Relaxed point defects in Cu2ZnSnSeTe3 (P1)

Each is one defect in a periodic cell, named by the atoms that it adds and removes. Nearby atoms may have rearranged, and its site needn't be the most stable one. Unless it was free, the lattice is the bulk crystal's, which may come from another functional.

Zn in place of one Te atom (Cu12Se6Sn6Te17Zn7, charge +2), relaxed in r2SCAN:
48
Lattice="-3.037 -9.0269 -6.0025 3.0039 -9.0273 6.0186 -12.0418 -0.022 -0.0206" pbc="T T T"
Zn -10.027 -7.29 -4.747
Te -4.384 -7.469 -4.567
Te -13.674 -10.553 -4.486
Te -7.803 -10.565 -4.522
Sn -11.93 -8.771 -3.1
Sn -6.101 -8.965 -2.96
Cu -9.058 -12.123 -2.889
Cu -2.964 -12.102 -2.908
Cu -2.957 -6.107 -2.896
Cu -8.852 -6.008 -2.825
Se -7.579 -13.433 -1.482
Se -1.567 -7.437 -1.45
Se -1.607 -13.461 -1.446
Te -10.586 -10.668 -1.428
Te -4.48 -10.648 -1.416
Se -7.642 -7.48 -1.431
Te -10.53 -4.679 -1.43
Te -4.495 -4.636 -1.426
Zn -8.968 -14.958 -0.153
Cu -6.134 -12.098 -0.093
Zn -2.919 -8.967 -0.058
Cu -6.127 -6.121 -0.078
Zn -3.015 -2.891 -0.076
Zn -2.953 -15.002 -0.026
Cu -0.115 -12.204 -0.046
Zn -9.068 -9.032 -0.04
Cu -0.179 -6.083 -0.05
Zn -9.03 -2.951 0.01
Cu -0.052 -0.112 -0.037
Te -10.649 -13.691 1.433
Te -4.743 -13.648 1.393
Te -7.408 -10.464 1.425
Te -1.382 -10.521 1.434
Te -10.748 -7.599 1.433
Te -4.668 -7.624 1.42
Te -7.401 -4.482 1.434
Te -1.386 -4.361 1.418
Sn -9.107 -11.983 3.037
Sn -9.105 -6.01 3.04
Sn -3.075 -5.957 2.98
Sn -3.139 -11.99 3.073
Cu -5.961 -9.123 3.058
Cu 0.04 -9.138 3.063
Se -4.644 -10.429 4.607
Se 1.437 -10.423 4.578
Te -7.455 -7.696 4.601
Te -1.465 -7.63 4.568
Cu -3.037 -9.147 5.834

Zn in place of one Te atom (Cu12Se6Sn6Te17Zn7, charge -2), relaxed in r2SCAN:
48
Lattice="-3.037 -9.0269 -6.0025 3.0039 -9.0273 6.0186 -12.0418 -0.022 -0.0206" pbc="T T T"
Te -10.58 -7.321 -4.674
Te -4.008 -7.074 -4.66
Te -13.7 -10.591 -4.632
Te -7.823 -10.585 -4.543
Cu -3.018 -12.064 -3.027
Sn -12.086 -8.977 -3.014
Sn -6.046 -8.805 -3.038
Cu -8.971 -12.149 -2.921
Cu -9.063 -6.17 -2.913
Cu -2.843 -5.947 -2.754
Se -1.623 -13.451 -1.597
Se -7.59 -13.456 -1.46
Te -10.543 -4.622 -1.465
Te -10.472 -10.682 -1.425
Te -4.468 -10.714 -1.396
Se -1.525 -7.441 -1.419
Se -7.706 -7.436 -1.336
Te -4.426 -4.586 -1.346
Cu -0.184 -12.101 -0.287
Zn -9.227 -14.797 -0.21
Zn -2.882 -9.088 -0.082
Cu -6.094 -6.155 -0.057
Cu -12.07 -6.137 -0.065
Zn -8.986 -2.984 -0.11
Zn -2.877 -14.93 -0.046
Cu -6.125 -12.163 -0.022
Zn -8.932 -9.032 0.041
Zn -2.981 -2.791 0.054
Zn -11.101 -13.866 1.077
Te -4.623 -7.72 1.381
Te -1.402 -4.475 1.394
Te -7.37 -4.445 1.413
Te -4.681 -13.712 1.465
Te -7.589 -10.716 1.524
Te -1.243 -10.597 1.491
Te -10.744 -7.707 1.459
Cu -5.969 -9.284 2.927
Sn -9.094 -6.029 2.929
Sn -9.573 -12.325 2.996
Sn -3.093 -12.048 3.043
Sn -3.077 -6.018 3.038
Cu 0.076 -9.167 3.211
Te -7.377 -7.686 4.386
Se -4.583 -10.467 4.52
Se 1.502 -10.408 4.71
Te -1.437 -7.66 4.656
Cu -8.993 -8.977 5.901
Cu -3.195 -9.07 5.965

Zn in place of one Te atom (Cu12Se6Sn6Te17Zn7, charge -4), loosely relaxed in r2SCAN:
48
Lattice="-3.037 -9.0269 -6.0025 3.0039 -9.0273 6.0186 -12.0418 -0.022 -0.0206" pbc="T T T"
Te -13.621 -10.727 -4.794
Te -7.591 -10.639 -4.591
Te -4.447 -7.474 -4.64
Te -10.376 -7.34 -4.43
Cu -2.915 -12.218 -3.211
Sn -12.111 -9.081 -3.121
Cu -3.032 -6.087 -3.002
Cu -8.919 -12.117 -2.911
Sn -6.061 -9 -2.838
Cu -9.137 -5.903 -2.607
Se -1.672 -7.601 -1.614
Te -4.389 -10.928 -1.493
Te -10.532 -10.674 -1.455
Se -7.671 -7.389 -1.411
Te -4.436 -4.636 -1.394
Se -7.762 -13.477 -1.269
Se -2.11 -13.094 -1.133
Zn -10.623 -4.738 -1.034
Zn -8.788 -3.252 -0.184
Zn -2.808 -2.793 -0.239
Cu -0.186 -12.083 -0.058
Zn -3.015 -9.112 -0.083
Cu -0.176 -6.579 -0.136
Cu -6.085 -6.198 -0.059
Zn -9.11 -15.045 0.023
Cu -6.155 -12.189 -0.021
Zn -8.967 -8.983 -0.046
Cu -6.074 -0.037 -0.016
Zn -3.168 -14.977 0.05
Te -0.861 -4.316 0.714
Te -10.76 -13.579 1.428
Te -7.439 -10.497 1.423
Te -4.538 -7.631 1.404
Te -10.534 -7.522 1.426
Te -1.338 -10.375 1.505
Te -7.279 -4.539 1.48
Te -4.82 -13.606 1.676
Sn -3.024 -5.529 2.89
Cu -5.84 -9.192 2.986
Cu 0.008 -8.845 3.039
Sn -3.024 -11.973 3.062
Sn -8.997 -12.138 3.185
Sn -9.15 -5.761 3.372
Se 1.428 -10.258 4.371
Te -7.329 -7.766 4.536
Te -1.592 -7.509 4.541
Se -4.537 -10.494 4.592
Cu -9.099 -9.119 5.847

Zn in place of one Cu atom (Cu11Se6Sn6Te18Zn7, charge +1), relaxed in r2SCAN:
48
Lattice="-3.037 -9.0269 -6.0025 3.0039 -9.0273 6.0186 -12.0418 -0.022 -0.0206" pbc="T T T"
Te -13.728 -10.63 -4.588
Te -4.381 -7.455 -4.586
Te -7.648 -10.644 -4.531
Te -10.462 -7.416 -4.541
Sn -12.149 -9.025 -2.955
Cu -9.017 -12.13 -2.921
Cu -2.978 -12.11 -2.925
Sn -6.074 -8.919 -2.945
Cu -8.951 -6.081 -2.927
Cu -2.949 -6.099 -2.936
Se -7.609 -13.44 -1.439
Se -1.592 -13.44 -1.443
Te -10.499 -10.663 -1.411
Te -4.484 -10.641 -1.421
Se -7.604 -7.425 -1.445
Se -1.566 -7.424 -1.45
Te -10.495 -4.639 -1.434
Te -4.461 -4.647 -1.419
Zn -9.023 -14.961 -0.09
Cu -6.111 -12.116 -0.072
Cu -0.093 -12.134 -0.065
Zn -2.945 -8.952 -0.059
Cu -6.104 -6.115 -0.075
Cu -0.081 -6.104 -0.068
Zn -2.917 -2.952 -0.088
Zn -2.944 -14.947 -0.012
Zn -8.97 -8.957 -0.045
Zn -8.981 -2.973 -0.032
Te -10.697 -13.63 1.435
Te -4.677 -13.61 1.439
Te -7.395 -10.475 1.425
Te -1.366 -10.468 1.421
Te -10.685 -7.612 1.425
Te -4.671 -7.618 1.423
Te -7.384 -4.467 1.423
Te -1.363 -4.453 1.428
Sn -9.106 -11.985 3.029
Sn -3.046 -12.001 3.026
Sn -9.105 -5.97 3.027
Sn -3.122 -5.933 3.007
Cu -5.969 -9.103 3.061
Cu 0.076 -9.123 3.06
Se -4.602 -10.473 4.537
Te -1.428 -7.597 4.537
Se 1.443 -10.431 4.566
Te -7.486 -7.65 4.572
Cu 2.934 -9.111 5.94
Zn -3.094 -9.097 5.952

Zn in place of one Sn atom (Cu12Se6Sn5Te18Zn7, charge -2), relaxed in r2SCAN:
48
Lattice="-3.037 -9.0269 -6.0025 3.0039 -9.0273 6.0186 -12.0418 -0.022 -0.0206" pbc="T T T"
Te -13.697 -10.621 -4.605
Te -7.679 -10.624 -4.566
Te -10.42 -7.469 -4.605
Te -4.373 -7.447 -4.566
Sn -12.117 -8.986 -2.984
Sn -6.098 -8.953 -2.971
Cu -9.002 -12.118 -2.925
Cu -2.96 -12.107 -2.949
Cu -9.015 -6.084 -2.933
Cu -2.925 -6.057 -2.949
Se -7.609 -7.431 -1.46
Te -10.573 -4.568 -1.54
Se -7.614 -13.452 -1.432
Se -1.577 -13.438 -1.44
Te -4.481 -10.654 -1.429
Te -10.507 -10.649 -1.403
Se -1.569 -7.422 -1.442
Te -4.465 -4.616 -1.411
Zn -2.952 -8.957 -0.054
Cu -12.074 -6.1 -0.122
Cu -6.103 -6.118 -0.074
Zn -9.024 -3.032 -0.132
Zn -2.877 -2.868 -0.106
Zn -2.953 -14.97 -0.039
Zn -9.061 -14.927 0.012
Cu -6.149 -12.099 -0.043
Cu -0.065 -12.149 -0.02
Zn -8.901 -9.001 0.008
Te -4.679 -13.623 1.433
Te -1.374 -10.467 1.441
Te -10.685 -7.619 1.42
Te -4.671 -7.625 1.449
Te -7.402 -4.461 1.425
Te -1.364 -4.46 1.411
Te -10.617 -13.539 1.526
Te -7.491 -10.559 1.505
Zn -9.126 -11.961 3.05
Sn -3.089 -11.982 3.045
Sn -9.097 -5.991 3.033
Sn -3.091 -5.945 3.033
Cu -6.003 -9.162 3.054
Cu 0.105 -9.131 3.103
Se 1.509 -10.489 4.515
Se -4.589 -10.462 4.565
Te -7.464 -7.646 4.588
Te -1.45 -7.633 4.572
Cu -3.081 -9.131 5.934
Cu 2.911 -9.121 5.924

Sn in place of one Se atom (Cu12Se5Sn7Te18Zn6, charge -2), relaxed in r2SCAN:
48
Lattice="-3.037 -9.0269 -6.0025 3.0039 -9.0273 6.0186 -12.0418 -0.022 -0.0206" pbc="T T T"
Te -7.768 -10.576 -4.688
Te -4.393 -7.499 -4.62
Te -13.784 -10.685 -4.498
Te -10.39 -7.347 -4.476
Cu -8.987 -12.129 -3.023
Sn -12.117 -9.012 -3.022
Sn -6.109 -9.047 -2.969
Cu -2.944 -6.147 -2.983
Cu -3.098 -12.135 -2.92
Cu -8.954 -6.021 -2.811
Te -4.481 -4.642 -1.567
Se -7.637 -13.467 -1.485
Te -10.453 -10.657 -1.476
Se -1.565 -7.464 -1.476
Se -1.655 -13.34 -1.413
Se -7.579 -7.447 -1.435
Te -4.48 -10.692 -1.338
Te -10.549 -4.64 -1.333
Zn -8.977 -15.038 -0.086
Cu -6.119 -12.223 -0.064
Cu -12.089 -12.14 -0.125
Zn -8.964 -8.954 -0.061
Cu -6.089 -6.062 -0.139
Zn -3.033 -2.975 -0.139
Cu -0.055 -0.149 -0.062
Cu -5.982 -17.853 0.008
Zn -2.927 -14.904 -0.013
Zn -2.866 -9.021 -0.042
Cu -0.135 -6.145 -0.035
Zn -8.956 -2.959 0.006
Te -4.61 -7.573 1.319
Te -10.687 -13.668 1.382
Te -7.406 -10.54 1.4
Te -1.327 -10.512 1.425
Te -10.643 -7.6 1.439
Te -1.437 -4.449 1.402
Te -4.654 -13.655 1.478
Te -7.439 -4.554 1.462
Cu -5.962 -9.029 2.878
Sn -9.105 -12.032 3.037
Cu 0.094 -9.139 3.04
Sn -3.085 -5.987 3.036
Sn -3.197 -11.838 3.094
Sn -9.106 -5.998 3.198
Te -1.328 -7.571 4.541
Se 1.438 -10.463 4.558
Te -7.381 -7.802 4.561
Sn -4.662 -10.168 4.78

Sn in place of one Se atom (Cu12Se5Sn7Te18Zn6, charge -1, atomic moments summing to 0.6 μB), relaxed in r2SCAN:
48
Lattice="-3.037 -9.0269 -6.0025 3.0039 -9.0273 6.0186 -12.0418 -0.022 -0.0206" pbc="T T T"
Te -7.72 -10.603 -4.632
Te -4.391 -7.498 -4.61
Te -13.777 -10.675 -4.488
Te -10.426 -7.346 -4.473
Cu -8.98 -12.133 -2.989
Sn -12.123 -9.013 -2.991
Sn -6.108 -8.997 -2.98
Cu -2.942 -6.141 -2.978
Cu -3.078 -12.146 -2.902
Cu -8.95 -6.029 -2.831
Te -4.478 -4.637 -1.56
Se -7.624 -13.478 -1.482
Te -10.457 -10.662 -1.461
Se -1.568 -7.453 -1.468
Se -1.627 -13.399 -1.431
Te -4.52 -10.671 -1.382
Se -7.576 -7.443 -1.445
Te -10.504 -4.626 -1.343
Zn -8.993 -15.021 -0.09
Cu -12.095 -12.153 -0.131
Cu -6.124 -12.209 -0.071
Zn -8.953 -8.968 -0.054
Zn -2.889 -9.016 -0.055
Cu -6.087 -6.054 -0.146
Cu -0.12 -6.126 -0.057
Zn -3.011 -2.979 -0.143
Cu -0.062 -0.15 -0.056
Zn -2.945 -14.949 -0.033
Cu -5.983 -17.859 0.091
Zn -8.941 -2.963 0.071
Te -4.62 -7.556 1.316
Te -10.686 -13.659 1.394
Te -4.654 -13.657 1.45
Te -7.376 -10.523 1.417
Te -1.348 -10.528 1.398
Te -10.658 -7.61 1.42
Te -1.417 -4.447 1.402
Te -7.409 -4.548 1.475
Cu -5.969 -8.983 2.903
Sn -9.092 -12.029 3.038
Cu 0.086 -9.155 3.017
Sn -3.082 -5.98 3.019
Sn -3.188 -11.866 3.078
Sn -9.107 -6.003 3.126
Se 1.442 -10.463 4.549
Te -1.37 -7.615 4.519
Te -7.441 -7.751 4.573
Sn -4.687 -10.177 4.768

Sn in place of one Te atom (Cu12Se6Sn7Te17Zn6, charge -2), relaxed in r2SCAN:
48
Lattice="-3.037 -9.0269 -6.0025 3.0039 -9.0273 6.0186 -12.0418 -0.022 -0.0206" pbc="T T T"
Te -7.614 -10.683 -4.598
Te -13.648 -10.584 -4.625
Te -10.425 -7.493 -4.622
Te -4.428 -7.446 -4.556
Cu -2.899 -12.165 -3.041
Sn -12.136 -8.962 -2.992
Sn -6.091 -9.017 -2.955
Cu -8.938 -12.133 -2.911
Cu -9.027 -6.246 -2.904
Cu -3.037 -6.051 -2.899
Te -4.478 -10.789 -1.484
Te -10.525 -10.652 -1.452
Se -1.69 -7.512 -1.481
Se -1.639 -13.459 -1.412
Se -7.584 -7.473 -1.436
Sn -10.452 -4.742 -1.297
Te -4.502 -4.605 -1.337
Se -7.757 -13.411 -1.248
Cu -12.058 -6.442 -0.255
Zn -8.972 -2.971 -0.151
Cu -0.109 -12.121 -0.081
Zn -8.943 -9.029 -0.057
Zn -2.759 -2.91 -0.138
Zn -3.074 -15.013 -0.027
Cu -6.136 -12.13 -0.004
Zn -3.062 -9.031 -0.043
Cu -6.122 -6.144 0
Zn -9.099 -14.938 0.053
Te -0.92 -4.423 0.972
Te -1.414 -10.478 1.417
Te -10.647 -7.685 1.435
Te -10.762 -13.559 1.524
Te -7.412 -10.454 1.48
Te -4.589 -7.561 1.472
Te -7.381 -4.44 1.469
Te -4.757 -13.63 1.563
Sn -3.037 -5.545 2.935
Sn -9.118 -5.953 3.036
Sn -3.095 -11.97 3.087
Cu -5.944 -9.051 3.078
Cu -0.061 -9.043 3.059
Sn -9.03 -12.031 3.17
Se 1.416 -10.318 4.474
Te -1.549 -7.526 4.507
Se -4.556 -10.396 4.574
Te -7.497 -7.619 4.596
Cu -3.005 -9.123 5.935
Cu 2.905 -9.091 5.95

Sn in place of one Cu atom (Cu11Se6Sn7Te18Zn6, charge +3), loosely relaxed in r2SCAN:
48
Lattice="-3.037 -9.0269 -6.0025 3.0039 -9.0273 6.0186 -12.0418 -0.022 -0.0206" pbc="T T T"
Te -10.566 -7.56 -4.699
Te -13.734 -10.618 -4.582
Te -7.704 -10.634 -4.575
Te -4.363 -7.459 -4.585
Sn -6.018 -9.055 -3.054
Sn -8.985 -6.071 -2.961
Cu -8.985 -12.125 -2.937
Cu -2.946 -12.136 -2.928
Sn -12.204 -9.052 -2.87
Cu -2.965 -6.102 -2.925
Se -7.59 -13.438 -1.47
Se -1.58 -13.455 -1.442
Te -10.492 -10.7 -1.415
Te -4.439 -10.663 -1.415
Se -7.498 -7.535 -1.352
Se -1.614 -7.418 -1.421
Te -4.447 -4.647 -1.412
Te -10.618 -4.531 -1.316
Zn -9.068 -14.873 -0.159
Zn -2.9 -15.071 -0.136
Cu -6.147 -12.082 -0.121
Cu -0.096 -12.143 -0.068
Cu -6.066 -6.088 -0.051
Zn -2.94 -2.936 -0.052
Zn -9.058 -9.026 0.026
Zn -2.968 -8.948 -0.013
Cu -0.149 -6.134 -0.026
Zn -8.876 -2.878 0.042
Te -4.547 -13.474 1.33
Te -10.733 -13.653 1.432
Te -7.376 -10.468 1.436
Te -1.353 -10.468 1.412
Te -10.709 -7.604 1.439
Te -4.681 -7.616 1.448
Te -7.37 -4.472 1.435
Te -1.382 -4.436 1.442
Sn -9.216 -11.901 2.952
Sn -9.101 -5.969 3.019
Sn -3.085 -5.967 3.02
Cu -5.975 -9.102 3.082
Cu 0.049 -9.109 3.078
Sn -2.985 -11.883 3.15
Se -4.603 -10.407 4.573
Se 1.42 -10.407 4.589
Te -1.476 -7.652 4.569
Te -7.488 -7.646 4.569
Cu -3.053 -9.147 5.927
Cu 2.937 -9.103 5.931

Sn in place of one Cu atom (Cu11Se6Sn7Te18Zn6, charge +1), loosely relaxed in r2SCAN:
48
Lattice="-3.037 -9.0269 -6.0025 3.0039 -9.0273 6.0186 -12.0418 -0.022 -0.0206" pbc="T T T"
Te -13.731 -10.632 -4.581
Te -4.325 -7.447 -4.576
Te -7.624 -10.575 -4.506
Te -10.51 -7.33 -4.422
Cu -8.998 -12.088 -2.918
Cu -2.966 -12.099 -2.918
Sn -12.179 -9.018 -2.927
Sn -6.023 -8.895 -2.923
Cu -2.936 -6.086 -2.901
Cu -8.894 -6.049 -2.865
Se -7.614 -13.446 -1.451
Se -1.478 -13.326 -1.453
Te -4.486 -10.675 -1.393
Te -10.474 -10.623 -1.404
Se -1.65 -7.487 -1.409
Se -7.535 -7.394 -1.418
Te -10.604 -4.778 -1.404
Te -4.45 -4.631 -1.395
Zn -9.032 -14.919 -0.055
Cu -6.114 -12.165 -0.071
Zn -8.95 -8.915 -0.086
Zn -2.926 -2.891 -0.092
Zn -2.76 -14.817 0.002
Cu -0.047 -12.043 -0.003
Zn -2.992 -9.01 0.013
Cu -0.2 -6.168 -0.036
Cu -6.042 -6.107 -0.022
Zn -9.119 -3.177 0.065
Te -4.656 -13.699 1.369
Te -7.43 -10.484 1.353
Te -10.649 -7.584 1.389
Te -1.367 -4.397 1.404
Te -10.706 -13.596 1.472
Te -1.395 -10.467 1.508
Te -4.641 -7.612 1.507
Te -7.352 -4.471 1.452
Sn -3.11 -12.1 3.006
Sn -9.068 -11.988 3.049
Cu -6.059 -9.094 3.011
Cu 0.154 -9.111 3.02
Sn -9.076 -5.963 3.045
Sn -3.048 -5.898 3.02
Se -5.079 -10.947 4.243
Te -1.117 -7.372 4.443
Se 1.472 -10.413 4.56
Te -7.463 -7.646 4.604
Sn -3.267 -9.1 5.565
Cu 2.954 -9.112 5.94

Sn in place of one Cu atom (Cu11Se6Sn7Te18Zn6, charge +2, atomic moments summing to 0.7 μB), loosely relaxed in r2SCAN:
48
Lattice="-3.037 -9.0269 -6.0025 3.0039 -9.0273 6.0186 -12.0418 -0.022 -0.0206" pbc="T T T"
Te -10.555 -7.563 -4.728
Te -13.726 -10.604 -4.565
Te -7.706 -10.624 -4.569
Te -4.367 -7.451 -4.586
Cu -9.006 -12.125 -2.952
Sn -5.99 -9.077 -3.041
Cu -2.939 -12.145 -2.934
Sn -12.186 -9.006 -2.902
Sn -8.946 -6.07 -2.868
Cu -2.965 -6.095 -2.925
Se -1.55 -13.466 -1.474
Se -7.631 -13.436 -1.461
Te -10.505 -10.685 -1.431
Te -4.428 -10.69 -1.416
Se -1.619 -7.415 -1.421
Te -4.453 -4.641 -1.422
Se -7.378 -7.672 -1.282
Te -10.715 -4.434 -1.252
Zn -2.883 -15.051 -0.148
Zn -9.075 -14.902 -0.132
Cu -6.181 -12.073 -0.128
Cu -0.097 -12.136 -0.079
Zn -9.033 -9.051 0.019
Zn -2.968 -8.957 -0.016
Cu -6.033 -6.101 -0.044
Cu -0.177 -6.128 -0.012
Zn -8.898 -2.863 0.026
Zn -2.956 -2.931 -0.05
Te -4.526 -13.462 1.258
Te -10.735 -13.638 1.436
Te -1.345 -10.461 1.408
Te -10.702 -7.605 1.407
Te -7.372 -4.474 1.399
Te -7.397 -10.491 1.467
Te -4.655 -7.614 1.471
Te -1.409 -4.437 1.461
Sn -9.241 -11.891 2.997
Sn -9.085 -5.983 2.988
Sn -3.004 -11.914 3.091
Cu -5.968 -9.111 3.084
Cu 0.038 -9.082 3.062
Sn -3.096 -5.952 3.052
Se -4.583 -10.433 4.553
Se 1.381 -10.373 4.599
Te -7.494 -7.651 4.56
Te -1.47 -7.637 4.571
Cu -3.044 -9.155 5.906
Cu 2.93 -9.104 5.94

Sn in place of one Zn atom (Cu12Se6Sn7Te18Zn5, charge +2), loosely relaxed in r2SCAN:
48
Lattice="-3.037 -9.0269 -6.0025 3.0039 -9.0273 6.0186 -12.0418 -0.022 -0.0206" pbc="T T T"
Te -7.689 -10.615 -4.567
Te -10.42 -7.461 -4.6
Te -4.4 -7.45 -4.572
Te -13.844 -10.538 -4.471
Sn -6.107 -8.963 -2.976
Cu -8.942 -6.129 -2.974
Cu -3.019 -12.151 -2.883
Cu -8.962 -12.106 -2.912
Sn -12.069 -8.923 -2.916
Cu -2.968 -6.093 -2.932
Se -7.594 -7.436 -1.459
Te -10.579 -4.72 -1.54
Se -7.6 -13.457 -1.441
Se -1.599 -13.44 -1.419
Te -10.493 -10.669 -1.415
Te -4.492 -10.631 -1.411
Se -1.591 -7.404 -1.439
Te -4.461 -4.629 -1.419
Cu -6.112 -12.131 -0.081
Cu -0.097 -12.114 -0.065
Zn -8.952 -8.96 -0.062
Cu -6.069 -6.142 -0.115
Cu -6.068 -0.079 -0.052
Zn -8.993 -14.955 -0.045
Zn -2.974 -14.989 -0.047
Zn -2.956 -8.942 -0.048
Cu -0.117 -6.116 -0.035
Sn -8.992 -2.954 -0.034
Zn -2.951 -2.93 -0.047
Te -10.721 -13.635 1.428
Te -4.682 -13.626 1.421
Te -7.378 -10.475 1.411
Te -1.363 -10.449 1.417
Te -10.69 -7.63 1.409
Te -1.384 -4.446 1.43
Te -4.654 -7.599 1.45
Te -7.299 -4.567 1.507
Sn -3.028 -12.028 2.977
Sn -9.18 -11.916 2.969
Sn -3.069 -5.958 3.049
Cu -5.992 -9.093 3.052
Cu 0.055 -9.101 3.073
Sn -9.17 -6.03 3.083
Se -4.519 -10.367 4.493
Se 1.419 -10.418 4.58
Te -7.467 -7.647 4.598
Te -1.458 -7.646 4.584
Cu 2.901 -9.079 5.921

Cu in place of one Zn atom (Cu33Se16Sn16Te48Zn15, charge -1), relaxed in r2SCAN:
128
Lattice="-12.0219 -0.0334 11.9903 0.042 12.0248 12.0001 -12.0198 12.0141 -0.0313" pbc="T T T"
Te -1.35 1.576 1.435
Te -4.649 4.426 1.423
Te -7.363 7.581 1.409
Te -10.661 10.433 1.418
Sn -3.064 0.055 3.024
Sn -9.081 6.074 3.009
Sn -3.056 6.074 3.018
Cu -11.956 8.928 3.046
Sn -9.068 12.092 3.004
Cu -11.931 14.95 3.041
Cu -5.939 2.921 3.058
Cu -5.932 8.941 3.053
Se -10.574 7.598 4.543
Se -4.548 7.608 4.548
Se -10.551 13.621 4.539
Se -4.56 1.585 4.553
Te -7.463 4.386 4.566
Te -1.437 4.397 4.581
Te -13.472 10.389 4.559
Te -7.45 10.406 4.562
Zn -5.932 0.046 5.95
Cu -3.07 2.917 5.929
Zn -11.964 6.063 5.925
Zn -5.928 6.08 5.941
Cu -9.082 8.932 5.916
Cu -3.057 8.938 5.927
Zn -11.935 12.09 5.919
Cu -9.046 14.961 5.893
Te -7.655 1.403 7.429
Te -10.375 4.56 7.419
Te -4.348 4.569 7.43
Te -13.68 7.408 7.413
Te -7.643 7.426 7.429
Te -1.616 7.434 7.439
Te -16.388 10.552 7.413
Te -10.354 10.585 7.416
Te -4.336 10.59 7.423
Te -13.656 13.426 7.412
Te -7.626 13.454 7.433
Te -10.331 16.599 7.404
Sn -12.091 3.047 9.017
Sn -6.068 3.056 9.026
Sn -12.075 9.059 9
Sn -6.048 9.076 9.025
Sn -0.026 9.088 9.034
Cu -20.969 11.913 9.031
Cu -14.951 11.92 9.042
Sn -12.062 15.092 8.995
Cu -14.934 17.947 9.04
Cu -8.936 5.918 9.061
Cu -8.918 11.943 9.057
Cu -2.904 11.952 9.066
Se -13.581 4.581 10.538
Te -16.488 7.374 10.536
Se -19.587 10.595 10.533
Se -13.562 10.592 10.536
Se -13.556 16.615 10.536
Se -7.525 16.625 10.524
Te -10.427 19.415 10.55
Te -10.467 1.365 10.569
Se -7.553 4.59 10.558
Te -10.455 7.384 10.568
Te -4.434 7.392 10.584
Se -7.544 10.603 10.552
Se -1.523 10.617 10.559
Te -16.463 13.391 10.554
Te -10.447 13.406 10.56
Te -4.427 13.409 10.573
Zn -14.954 3.043 11.927
Cu -12.09 5.909 11.914
Cu -6.065 5.918 11.943
Zn -20.966 9.065 11.91
Zn -14.959 9.059 11.909
Cu -18.098 11.922 11.907
Cu -12.075 11.927 11.911
Cu -6.053 11.934 11.926
Cu -0.033 11.949 11.934
Zn -14.938 15.094 11.934
Zn -8.902 15.109 11.919
Cu -12.06 17.945 11.904
Cu -6.043 17.956 11.907
Zn -8.937 3.061 11.95
Zn -8.918 9.07 11.95
Zn -2.896 9.088 11.96
Te -10.65 4.413 13.426
Te -13.369 7.562 13.409
Te -7.35 7.563 13.442
Te -16.661 10.41 13.41
Te -10.637 10.426 13.425
Te -4.622 10.428 13.44
Te -19.369 13.575 13.408
Te -13.356 13.572 13.412
Te -7.333 13.59 13.415
Te -16.643 16.438 13.427
Te -10.626 16.438 13.415
Te -13.343 19.585 13.406
Sn -15.079 12.067 15.014
Sn -9.038 12.074 15.023
Sn -15.087 18.124 15.035
Sn -9.031 6.016 15.053
Cu -11.929 8.914 15.054
Cu -17.964 14.948 15.066
Cu -11.925 14.941 15.052
Cu -17.905 20.923 15.056
Se -10.541 7.583 16.541
Se -16.562 13.605 16.541
Se -10.541 13.605 16.544
Te -13.45 10.38 16.564
Te -7.43 10.377 16.583
Te -19.416 16.421 16.608
Te -13.452 16.402 16.552
Se -16.581 19.589 16.569
Zn -11.912 6.063 17.94
Cu -9.045 8.888 17.949
Zn -17.944 12.077 17.93
Zn -11.914 12.074 17.942
Cu -15.084 14.938 17.934
Cu -9.052 14.935 17.921
Cu -17.917 18.07 17.904
Cu -15.073 20.932 17.89
Te -19.594 19.373 19.341
Te -10.333 10.558 19.419
Te -13.636 13.417 19.419
Te -16.381 16.618 19.354
Sn -18.018 15.089 20.977
Cu -14.938 17.908 21.027
Cu -20.911 17.953 21.012
Sn -18.102 21.05 20.968
